Relaxed surfaces of SrLi4In4Ge4 (P-3m1)

Miller indices refer to the conventional cell with roughly a = 4.5 Å, c = 16.1 Å. A slab's termination, or an adsorbate's site, needn't be the most stable one. Unless it was free, the lattice is the bulk crystal's, which may come from another functional.

A (10-12) slab (12 Ge, 12 In, 12 Li and 3 Sr atoms), relaxed in r2SCAN:
39
Lattice="4.4952 0 0 0 18.0829 0 0 0 25.1144" pbc="T T F"
Li 0 6.307 7.322
In 2.248 4.388 8.032
Li 2.248 10.02 8.263
In 0 0.478 8.613
Ge 0 8.547 8.744
Ge 2.248 17.155 8.755
Sr 0 14.722 9.114
Ge 0 3.196 9.243
Ge 2.248 12.447 9.346
In 2.248 7.232 9.5
Li 2.248 1.612 9.996
In 0 11.104 10.148
Li 0 5.755 10.258
Li 2.248 4.259 11.054
Li 0 8.404 11.54
In 2.248 16.804 11.52
In 0 2.628 11.968
Ge 0 15.425 12.244
Ge 2.248 6.743 12.284
Sr 2.248 13.054 12.557
Ge 2.248 1.282 12.831
Ge 0 10.683 12.871
In 0 5.398 13.147
In 2.248 9.304 13.595
Li 0 17.705 13.574
Li 2.248 3.767 14.06
Li 0 2.27 14.856
In 0 15.004 14.967
Li 2.248 6.414 15.119
In 2.248 0.794 15.615
Ge 2.248 13.662 15.769
Ge 0 4.829 15.871
Sr 0 11.386 16
Ge 2.248 8.954 16.36
Ge 0 17.562 16.37
In 0 7.548 16.501
Li 2.248 16.089 16.851
In 2.248 3.637 17.082
Li 0 1.719 17.793

A (0001) slab (4 Ge, 4 In, 4 Li and 1 Sr atoms), relaxed in r2SCAN with the first 5 atoms held:
13
Lattice="4.4952 0 0 -2.2476 3.893 0 0 0 29.9399" pbc="T T F"
In 0 0 12.789
Ge 2.248 1.298 13.736
Li 0 2.595 14.863
In 2.248 1.298 16.644
Ge 0 2.595 17.469
Li 2.248 1.298 7.878
Ge 0 2.595 8.768
In 0 0 9.791
Li 2.248 1.298 10.909
Li 0 2.595 11.632
Sr 0 0 19.417
Ge 2.248 1.298 21.523
In 0 2.595 22.086

A (10-11) slab (12 Ge, 12 In, 12 Li and 3 Sr atoms), relaxed in r2SCAN with the first 15 atoms held:
39
Lattice="4.4952 0 0 2.2476 16.7787 0 0 0 26.7242" pbc="T T F"
In 4.495 1.517 11.487
In 4.495 12.552 11.451
In 2.248 8.5 11.818
Ge 4.495 4.346 12.162
Ge 2.248 0.414 12.558
Li 4.495 7.123 12.824
Li 2.248 2.948 13.162
Sr 2.248 14.972 13.362
Li 4.495 10.217 13.562
Li 2.248 6.043 13.9
Ge 4.495 12.752 14.166
Ge 2.248 8.82 14.563
In 4.495 4.665 14.906
In 2.248 11.649 15.237
In 2.248 0.614 15.273
In 2.248 2.866 8.415
Ge 2.248 5.591 8.41
In 4.495 12.011 8.383
Ge 4.495 1.399 8.724
Li 2.248 8.375 8.789
Li 4.495 4.175 9.357
Li 4.495 6.841 9.487
Sr 4.495 15.966 9.579
Ge 2.248 13.571 10.105
Ge 4.495 9.519 10.427
Li 2.248 10.988 10.398
In 2.248 5.547 11.089
In 4.495 7.618 15.635
Li 4.495 2.177 16.326
Ge 2.248 3.647 16.297
Ge 2.248 16.373 16.619
Sr 4.495 13.979 17.146
Li 2.248 6.325 17.237
Li 2.248 8.991 17.367
Li 4.495 4.79 17.935
Ge 2.248 11.767 18
In 2.248 1.155 18.341
Ge 4.495 7.575 18.314
In 4.495 10.3 18.309

A (10-13) slab (16 Ge, 16 In, 16 Li and 4 Sr atoms), relaxed in r2SCAN:
52
Lattice="4.4952 0 0 2.2476 20.069 0 0 0 28.1162" pbc="T T F"
Li 2.248 8.545 7.786
Li 4.495 4.083 7.908
Ge 4.495 7.018 8.108
In 2.248 5.671 8.769
Ge 2.248 10.847 9.185
Sr 4.495 13.131 9.288
Ge 2.248 15.663 9.317
In 4.495 17.068 9.429
Li 2.248 2.811 9.521
In 4.495 1.076 9.614
In 4.495 9.415 9.803
Ge 4.495 19.693 10.481
Li 4.495 6.445 10.829
Li 2.248 18.017 10.948
Ge 2.248 4.84 11.422
In 4.495 3.365 11.754
In 2.248 14.884 11.979
Li 2.248 1.821 12.219
Ge 4.495 8.592 12.444
Sr 2.248 10.978 12.433
Ge 4.495 13.407 12.492
Li 4.495 0.345 12.603
In 2.248 7.168 13.027
In 4.495 18.72 13.108
Ge 2.248 17.232 13.677
Li 4.495 15.548 14.022
Li 2.248 4.201 14.094
Ge 4.495 2.517 14.439
In 2.248 1.029 15.008
In 4.495 12.581 15.089
Li 2.248 19.403 15.513
Ge 2.248 6.342 15.624
Sr 4.495 8.771 15.683
Ge 2.248 11.157 15.672
Li 4.495 17.928 15.898
In 4.495 4.864 16.137
In 2.248 16.384 16.363
Ge 4.495 14.909 16.694
Li 4.495 1.732 17.168
Li 2.248 13.304 17.288
Ge 2.248 0.056 17.635
In 2.248 10.334 18.313
In 2.248 18.672 18.502
Li 4.495 16.938 18.595
In 2.248 2.681 18.688
Ge 4.495 4.086 18.799
Sr 2.248 6.618 18.828
Ge 4.495 8.902 18.931
In 4.495 14.077 19.348
Ge 2.248 12.731 20.008
Li 2.248 15.666 20.208
Li 4.495 11.204 20.33
